Relaxed structures from a DFT study of interstitial H in amorphous In-Ga-Zn oxide (In:Ga:Zn = 2:2:1)

They can include metastable forms and reference structures, such as a clean host or a free molecule. Learned potentials proposed many of the starting structures, and made any amorphous part.

A periodic cell (Ga28HIn28O98Zn14, charge -1), relaxed in r2SCAN:
169
Lattice="12.8371 0 0 0 12.8371 0 0 0 12.8371" pbc="T T T"
O 6.84 9.489 0.128
O 0.288 0.054 0.427
O 4.643 11.413 0.373
Ga 7.644 0.6 0.608
In 5.639 3.468 0.556
O 2.536 5.014 0.599
O 6.781 6.617 0.604
Ga 11.166 8.727 0.649
Ga 11.57 11.903 0.58
O 9.062 1.718 0.661
O 5.95 1.339 0.842
Ga 1.306 9.899 0.807
Ga 2.457 3.202 1.067
In 0.962 6.373 1.071
O 9.377 8.77 1.083
O 2.004 8.27 1.203
O 12.308 10.178 1.247
In 8.327 10.629 1.216
O 9.341 4.913 1.298
O 12.456 4.64 1.444
O 3.249 0.541 1.637
O 11.914 7.361 1.633
In 5.625 8.089 1.612
Ga 7.703 5.562 1.797
O 10.257 11.948 1.835
Ga 1.408 0.275 1.927
Zn 10.871 5.766 1.93
O 2.082 11.146 1.905
Ga 3.933 11.213 2.099
O 7.462 12.318 2.094
In 9.232 3.009 2.249
O 7.007 3.857 2.186
O 1.391 2.303 2.291
O 4.175 3.418 2.274
O 11.204 2.316 2.526
Ga 12.728 3.291 2.738
O 4.312 6.682 2.717
O 7.309 9.423 2.781
O 4.436 9.475 2.757
In 4.541 1.349 3.036
O 1.216 6.571 3.19
In 2.746 8.086 3.186
Zn 12.335 10.641 3.228
O 7.658 6.661 3.25
In 9.003 8.219 3.306
O 0.202 12.739 3.267
In 10.832 0.421 3.376
Ga 4.166 4.968 3.376
O 10.834 9.197 3.624
O 4.789 11.967 3.616
Ga 7.474 0.197 3.796
O 8.969 1.285 3.831
O 10.473 6.375 3.847
O 6.35 1.705 3.957
In 12.292 7.642 3.981
O 0.824 9.373 3.952
O 8.726 3.969 4.122
Ga 6.868 3.518 4.189
In 6.034 10.18 4.269
O 12.758 3.98 4.443
O 5.641 4.835 4.495
O 2.863 4.534 4.594
O 11.292 11.599 4.652
O 3.516 1.246 4.839
Zn 1.229 5.467 4.852
Zn 6.568 6.487 4.858
O 7.438 11.615 4.951
Ga 9.72 5.267 5.123
O 5.932 8.226 5.256
O 2.926 8.45 5.265
Ga 10.399 10.08 5.328
In 0.345 0.005 5.394
O 8.938 8.831 5.441
O 11.285 1.298 5.468
Zn 9.088 2.403 5.547
Ga 1.565 9.703 5.611
O 0.373 6.904 5.732
O 1.959 11.555 5.696
In 2.762 2.881 5.819
Ga 12.211 2.945 5.904
In 3.996 12.364 5.877
O 0.968 1.887 6.055
O 7.136 3.17 6.112
O 10.425 3.823 6.088
O 8.125 5.973 6.162
Ga 4.464 8.58 6.226
O 11.794 9.338 6.303
O 4.724 10.45 6.286
Ga 9.068 7.544 6.722
Ga 10.55 0.218 6.846
O 10.627 6.524 6.758
O 9.764 11.297 6.79
O 5.876 0.118 6.943
O 8.719 0.963 6.87
Ga 6.122 1.909 7.037
In 7.71 11.835 7.099
O 4.353 2.456 7.323
O 12.389 12.236 7.357
O 2.455 4.219 7.521
In 12.452 7.68 7.468
O 1.464 9.638 7.467
O 12.559 3.732 7.595
In 7.365 4.623 7.817
Zn 11.341 10.491 7.856
In 10.906 4.827 8.022
O 5.417 5.444 7.979
O 4.221 8.22 8.014
Zn 1.444 11.613 7.996
O 6.79 10.19 8.076
O 3.37 12.31 8.137
Ga 4.162 4.149 8.206
O 10.817 1.279 8.384
O 8.834 7.952 8.46
O 6.808 2.601 8.634
Ga 2.468 8.58 8.62
In 4.751 10.607 8.571
Ga 1.173 3.473 8.654
O 9.196 4.035 8.735
O 1.316 7.213 8.756
In 8.824 1.752 8.937
O 11.785 8.987 9.056
Ga 7.544 9.035 9.258
Ga 11.829 0.132 9.409
In 3.589 1.234 9.375
O 1.538 1.827 9.371
O 11.699 6.259 9.379
Zn 5.022 6.868 9.395
O 8.239 12.445 9.415
O 10.764 11.431 9.53
O 3.129 9.839 9.763
O 0.563 11.912 9.837
O 4.112 3.373 9.891
O 1.13 4.553 10.149
O 7.212 4.942 10.111
In 10.334 7.813 10.095
Ga 0.567 6.306 10.178
O 6.49 7.868 10.224
H 6.897 5.803 10.424
O 5.558 10.896 10.514
O 3.704 6.255 10.646
O 8.734 9.573 10.611
Zn 6.705 12.46 10.575
O 5.354 1 10.656
In 6.302 3.013 10.721
Ga 9.28 11.401 10.737
Zn 9.153 4.685 10.798
In 12.234 10.226 10.772
Zn 2.315 11.22 10.792
O 8.354 2.281 10.88
O 11.636 1.028 11.05
O 2.75 0.186 11.202
O 9.181 6.596 11.285
In 0.858 1.15 11.421
In 2.891 4.433 11.362
O 10.713 3.847 11.511
O 11.5 8.486 11.726
Zn 10.068 2.042 11.825
O 1.137 6.853 11.81
Zn 2.985 7.565 11.934
O 1.205 10.104 11.853
In 7.783 7.874 12.038
O 10.691 11.144 12.034
Ga 5.272 10.049 12.098
O 7.999 12.071 12.188
O 1.093 2.946 12.414
Zn 12.284 3.855 12.429
In 4.301 0.587 12.553
O 3.673 2.689 12.569
O 4.418 8.539 12.657

A periodic cell (Ga28HIn28O98Zn14, charge -1), relaxed in HSE06:
169
Lattice="12.8371 0 0 0 12.8371 0 0 0 12.8371" pbc="T T T"
O 6.832 9.474 0.109
O 0.29 0.064 0.433
O 4.634 11.417 0.375
Ga 7.642 0.588 0.615
In 5.649 3.443 0.557
O 2.522 5.02 0.582
O 6.792 6.636 0.625
Ga 11.576 11.905 0.577
O 9.042 1.723 0.672
Ga 11.166 8.732 0.657
O 5.946 1.32 0.839
Ga 1.302 9.902 0.801
Ga 2.449 3.216 1.058
In 0.959 6.384 1.072
O 9.394 8.812 1.125
O 1.999 8.277 1.207
O 12.309 10.181 1.243
In 8.3 10.616 1.199
O 9.349 4.917 1.326
O 12.466 4.644 1.458
O 11.917 7.363 1.627
In 5.603 8.09 1.589
O 3.253 0.532 1.657
Ga 7.713 5.57 1.809
O 10.283 11.97 1.837
Ga 1.405 0.276 1.931
O 2.078 11.15 1.894
Zn 10.883 5.767 1.962
Ga 3.922 11.22 2.098
O 7.476 12.303 2.096
In 9.233 3.01 2.244
O 7.005 3.871 2.177
O 1.391 2.309 2.276
O 4.179 3.423 2.274
O 11.199 2.328 2.546
Ga 12.731 3.289 2.745
O 4.312 6.68 2.709
O 4.434 9.474 2.731
O 7.295 9.41 2.766
In 4.531 1.358 3.043
O 1.217 6.587 3.187
In 2.754 8.08 3.172
Zn 12.317 10.643 3.227
O 7.721 6.651 3.273
In 9.007 8.244 3.303
O 0.207 12.753 3.28
In 10.834 0.428 3.376
Ga 4.181 4.968 3.382
O 10.842 9.185 3.64
O 4.777 11.948 3.626
Ga 7.475 0.193 3.792
O 8.97 1.271 3.835
O 6.352 1.705 3.927
O 10.505 6.366 3.873
In 12.303 7.653 3.997
O 0.816 9.388 3.961
O 8.725 3.949 4.114
Ga 6.869 3.516 4.183
In 6.028 10.178 4.234
O 12.781 3.969 4.448
O 5.668 4.855 4.481
O 2.882 4.536 4.607
O 11.279 11.607 4.645
Zn 1.236 5.471 4.842
O 3.541 1.254 4.851
Zn 6.597 6.512 4.859
O 7.405 11.61 4.944
Ga 9.703 5.253 5.101
O 5.926 8.254 5.245
O 2.955 8.487 5.225
Ga 10.393 10.086 5.33
In 0.339 0.015 5.394
O 8.943 8.824 5.435
O 11.283 1.306 5.479
Zn 9.101 2.394 5.548
Ga 1.606 9.731 5.583
O 0.39 6.92 5.732
O 1.966 11.583 5.704
In 2.764 2.88 5.821
Ga 12.215 2.949 5.909
In 4.005 12.375 5.886
O 0.974 1.889 6.043
O 7.141 3.162 6.106
O 10.431 3.84 6.082
O 8.16 5.972 6.17
Ga 4.467 8.596 6.229
O 11.746 9.33 6.324
O 4.682 10.46 6.343
Ga 9.106 7.547 6.722
Ga 10.556 0.209 6.85
O 10.664 6.547 6.808
O 9.749 11.304 6.78
O 5.885 0.122 6.929
O 8.721 0.956 6.878
Ga 6.126 1.909 7.036
In 7.705 11.833 7.083
O 4.367 2.465 7.299
O 12.382 12.232 7.33
O 1.453 9.629 7.427
O 2.463 4.198 7.527
In 12.461 7.702 7.458
O 12.551 3.72 7.609
In 7.382 4.596 7.821
Zn 11.329 10.489 7.862
In 10.913 4.837 8.02
O 5.443 5.406 7.994
O 4.188 8.161 7.987
Zn 1.443 11.611 7.975
O 6.778 10.213 8.084
O 3.373 12.346 8.147
Ga 4.173 4.126 8.205
O 10.808 1.252 8.397
O 8.843 7.976 8.449
O 6.818 2.59 8.631
Ga 2.46 8.583 8.583
In 4.745 10.648 8.574
Ga 1.174 3.477 8.66
O 9.211 4.034 8.732
O 1.289 7.238 8.77
In 8.822 1.725 8.933
O 11.785 8.976 9.066
Ga 7.546 9.044 9.239
Ga 11.821 0.12 9.428
In 3.572 1.234 9.406
O 1.537 1.839 9.392
O 11.679 6.228 9.435
Zn 5.014 6.853 9.372
O 8.239 12.426 9.424
O 10.762 11.42 9.529
O 3.114 9.864 9.703
O 0.552 11.894 9.809
O 4.11 3.351 9.887
O 1.157 4.57 10.141
O 7.234 4.903 10.126
In 10.334 7.815 10.094
Ga 0.558 6.309 10.184
O 6.485 7.868 10.188
H 6.885 5.745 10.435
O 5.537 10.902 10.518
O 8.718 9.572 10.607
Zn 6.707 12.456 10.584
O 5.341 0.989 10.666
In 6.321 2.983 10.729
O 3.727 6.227 10.658
Ga 9.276 11.387 10.734
Zn 9.184 4.719 10.795
In 12.227 10.219 10.771
Zn 2.291 11.222 10.771
O 8.338 2.196 10.869
O 11.651 1.031 11.052
O 2.734 0.188 11.218
O 9.159 6.625 11.275
In 0.856 1.165 11.433
In 2.902 4.42 11.355
O 10.69 3.837 11.551
O 11.471 8.504 11.73
Zn 10.047 2.035 11.823
O 1.129 6.859 11.815
Zn 2.995 7.528 11.933
O 1.19 10.118 11.852
In 7.723 7.858 11.991
O 10.705 11.171 12.017
Ga 5.262 10.059 12.102
O 7.998 12.052 12.206
O 1.084 2.953 12.41
Zn 12.273 3.862 12.452
In 4.29 0.588 12.561
O 3.665 2.685 12.577
O 4.416 8.54 12.642

A periodic cell (Ga28In28O98Zn14), relaxed in r2SCAN:
168
Lattice="12.8371 0 0 0 12.8371 0 0 0 12.8371" pbc="T T T"
O 6.298 1.622 0.1
O 6.805 9.256 0.108
O 4.761 11.432 0.341
O 0.309 0.1 0.416
Ga 7.824 0.616 0.436
O 9.284 1.668 0.589
O 2.611 5.025 0.596
Ga 11.593 11.92 0.565
In 5.635 3.639 0.697
Ga 11.173 8.764 0.682
O 6.506 6.358 0.823
Ga 1.324 9.925 0.785
Ga 2.562 3.211 1.08
In 1.034 6.397 1.103
In 8.153 10.521 1.064
O 2.012 8.313 1.236
O 12.347 10.208 1.233
O 9.402 4.928 1.258
O 9.475 8.922 1.295
O 12.555 4.646 1.441
O 3.326 0.681 1.548
O 11.958 7.384 1.641
In 5.64 8.131 1.63
O 2.151 11.238 1.786
Ga 1.457 0.31 1.887
Ga 7.81 5.574 1.866
Zn 10.943 5.769 1.902
O 10.353 12.01 1.862
O 7.407 12.368 1.901
Ga 3.99 11.225 2.046
O 7.116 3.824 2.132
In 9.317 2.994 2.171
O 1.467 2.347 2.318
O 4.189 3.464 2.376
O 11.276 2.393 2.591
Ga 12.812 3.348 2.794
O 4.308 6.751 2.832
O 7.242 9.424 2.799
O 4.427 9.521 2.761
In 4.371 1.37 3.194
O 1.261 6.558 3.218
In 2.724 8.164 3.219
Zn 12.339 10.693 3.203
O 7.805 6.692 3.278
In 9.034 8.351 3.336
O 0.294 12.788 3.273
In 10.896 0.474 3.361
Ga 4.157 5.042 3.472
Ga 7.464 0.184 3.638
O 4.729 12.024 3.598
O 8.957 1.28 3.715
O 10.902 9.235 3.705
O 6.314 1.693 3.783
O 10.551 6.352 3.83
In 12.324 7.643 3.932
O 0.83 9.404 3.89
Ga 6.891 3.471 4.105
O 8.756 3.933 4.073
In 5.992 10.2 4.29
O 5.734 4.851 4.434
O 12.823 4.018 4.512
O 2.909 4.59 4.738
O 11.363 11.682 4.681
Zn 6.579 6.548 4.771
Zn 1.256 5.542 4.933
O 7.437 11.645 4.854
O 3.36 1.21 4.951
Ga 9.71 5.269 5.04
O 5.892 8.224 5.26
O 2.816 8.483 5.29
In 0.363 0.056 5.401
Ga 10.504 10.126 5.354
O 11.229 1.389 5.458
Zn 9.158 2.355 5.453
O 9.019 8.877 5.504
Ga 1.323 9.639 5.675
O 0.383 7.013 5.754
O 1.864 11.505 5.803
In 2.691 2.911 5.909
In 3.917 12.302 5.919
Ga 12.172 3.017 5.965
O 7.107 3.084 6.012
O 10.377 3.898 6.132
O 8.168 5.996 6.073
O 0.901 1.927 6.161
Ga 4.378 8.57 6.173
O 4.734 10.425 6.25
O 12.013 9.499 6.296
Ga 10.557 0.249 6.833
O 8.719 0.963 6.825
Ga 9.046 7.571 6.775
O 9.784 11.308 6.776
O 5.865 0.076 6.879
O 10.651 6.638 6.853
Ga 6.12 1.849 7.007
In 7.712 11.818 7.022
O 4.355 2.408 7.327
O 12.366 12.324 7.387
In 7.405 4.575 7.541
In 12.422 7.735 7.515
O 12.525 3.847 7.647
O 2.477 4.21 7.639
O 1.448 9.583 7.553
O 4.139 8.153 7.95
Zn 11.305 10.51 7.891
Zn 1.436 11.545 7.973
In 10.836 4.919 8.08
O 5.522 5.297 8.083
O 6.793 10.201 8.071
O 3.383 12.233 8.135
Ga 4.2 4.051 8.271
O 10.829 1.356 8.355
O 8.63 7.805 8.508
O 6.852 2.603 8.569
In 4.749 10.529 8.564
Ga 1.12 3.5 8.721
Ga 2.43 8.519 8.677
O 9.046 4.21 8.775
In 8.856 1.762 8.898
O 1.212 7.2 8.853
O 11.585 8.946 9.058
Zn 4.915 6.818 9.216
Ga 11.931 0.166 9.304
In 3.541 1.165 9.324
Ga 7.482 9.045 9.329
O 1.506 1.814 9.357
O 8.276 12.52 9.385
O 10.822 11.505 9.503
O 11.54 6.23 9.586
O 3.172 9.755 9.807
O 0.625 11.861 9.804
O 4.128 3.255 9.933
O 6.27 7.87 10.126
O 1.092 4.556 10.237
In 10.082 7.774 10.233
Ga 0.429 6.295 10.27
O 5.362 0.846 10.475
O 8.794 9.632 10.471
O 5.626 10.75 10.488
Zn 6.733 12.296 10.495
In 6.329 2.714 10.648
O 3.757 6.235 10.638
In 12.203 10.16 10.743
Ga 9.345 11.407 10.675
O 8.494 2.487 10.835
Zn 2.321 11.18 10.778
Zn 9.266 4.484 10.89
O 11.742 1.02 10.963
O 8.821 6.323 11.138
O 2.82 0.161 11.211
In 0.921 1.096 11.412
In 2.937 4.432 11.354
O 10.922 3.807 11.543
In 6.848 6.599 11.641
O 6.327 4.479 11.721
O 11.394 8.435 11.748
Zn 10.269 2.009 11.781
O 1.131 6.86 11.847
O 1.186 10.055 11.819
Zn 2.945 7.583 11.869
O 10.748 11.158 12
Ga 5.325 9.948 12.093
O 8.056 12.004 12.097
O 1.317 2.885 12.398
Zn 12.514 3.846 12.426
In 4.43 0.611 12.505
O 3.918 2.807 12.61
O 4.383 8.48 12.645
